Relaxed surfaces of RhPtSb2 (P-6m2)

Miller indices refer to the conventional cell with roughly a = 4.1 Å, c = 11.1 Å. A slab's termination, or an adsorbate's site, needn't be the most stable one. Unless it was free, the lattice is the bulk crystal's, which may come from another functional.

A (10-10) slab with S added as an adsorbate (Pt12Rh12SSb24), relaxed in RPBE with the first 28 atoms held:
49
Lattice="8.2616 0 0 0 11.2916 0 0 0 23.8797" pbc="T T F"
Sb 0 5.646 5.975
Sb 4.131 5.646 5.975
Sb 0 0 6.111
Sb 4.131 0 6.111
Pt 2.065 4.234 7.191
Pt 6.196 4.234 7.191
Pt 2.065 7.058 7.191
Pt 6.196 7.058 7.191
Rh 2.065 1.388 7.262
Rh 6.196 1.388 7.262
Rh 2.065 9.903 7.262
Rh 6.196 9.903 7.262
Sb 0 2.773 8.239
Sb 4.131 2.773 8.239
Sb 0 8.519 8.239
Sb 4.131 8.519 8.239
Sb 2.065 0 9.497
Sb 6.196 0 9.497
Sb 2.065 5.646 9.497
Sb 6.196 5.646 9.497
Rh 0 1.392 10.69
Rh 4.131 1.392 10.69
Pt 0 4.204 10.69
Pt 4.131 4.204 10.69
Pt 0 7.088 10.69
Pt 4.131 7.088 10.69
Rh 0 9.9 10.69
Rh 4.131 9.9 10.69
Sb 6.196 2.73 11.819
Sb 6.196 8.561 11.819
Sb 2.065 2.731 11.856
Sb 2.065 8.561 11.856
Sb 4.149 0 13.083
Sb 8.244 0 13.083
Sb 0.042 5.646 13.146
Sb 4.089 5.646 13.146
Rh 6.196 1.447 14.104
Pt 6.196 4.234 14.11
Pt 6.196 7.058 14.11
Rh 6.196 9.845 14.104
Rh 2.065 1.413 14.213
Pt 2.065 4.196 14.211
Pt 2.065 7.096 14.211
Rh 2.065 9.879 14.213
Sb 4.193 2.783 15.372
Sb 8.2 2.783 15.372
Sb 4.193 8.509 15.372
Sb 8.2 8.509 15.372
S 2.065 0 16.068

A (10-10) slab with S added as an adsorbate (Pt12Rh12SSb24), relaxed in RPBE with the first 28 atoms held:
49
Lattice="8.2616 0 0 0 11.2916 0 0 0 23.8797" pbc="T T F"
Sb 0 2.753 6.036
Sb 4.131 2.753 6.036
Sb 0 8.539 6.036
Sb 4.131 8.539 6.036
Pt 2.065 4.216 7.188
Pt 6.196 4.216 7.188
Pt 2.065 7.075 7.188
Pt 6.196 7.075 7.188
Rh 2.065 1.43 7.255
Rh 6.196 1.43 7.255
Rh 2.065 9.862 7.255
Rh 6.196 9.862 7.255
Sb 0 5.646 8.222
Sb 4.131 5.646 8.222
Sb 0 0 8.252
Sb 4.131 0 8.252
Sb 2.065 2.729 9.497
Sb 6.196 2.729 9.497
Sb 2.065 8.563 9.497
Sb 6.196 8.563 9.497
Rh 0 1.392 10.69
Rh 4.131 1.392 10.69
Pt 0 4.204 10.69
Pt 4.131 4.204 10.69
Pt 0 7.088 10.69
Pt 4.131 7.088 10.69
Rh 0 9.9 10.69
Rh 4.131 9.9 10.69
Sb 2.073 0 11.828
Sb 6.192 0 11.803
Sb 2.058 5.646 11.812
Sb 6.204 5.646 11.81
Sb 8.236 2.748 13.146
Sb 4.086 2.833 13.085
Sb 4.086 8.459 13.085
Sb 8.236 8.544 13.146
Rh 6.115 1.417 14.018
Rh 6.115 9.875 14.018
Rh 2.11 1.41 14.09
Pt 2.016 4.247 14.141
Pt 6.162 4.245 14.135
Pt 2.016 7.044 14.141
Pt 6.162 7.047 14.135
Rh 2.11 9.882 14.09
Sb 4.12 0 15.268
Sb 4.098 5.646 15.355
Sb 8.221 5.646 15.371
S 1.257 0 15.75
Sb 7.052 0 16.021
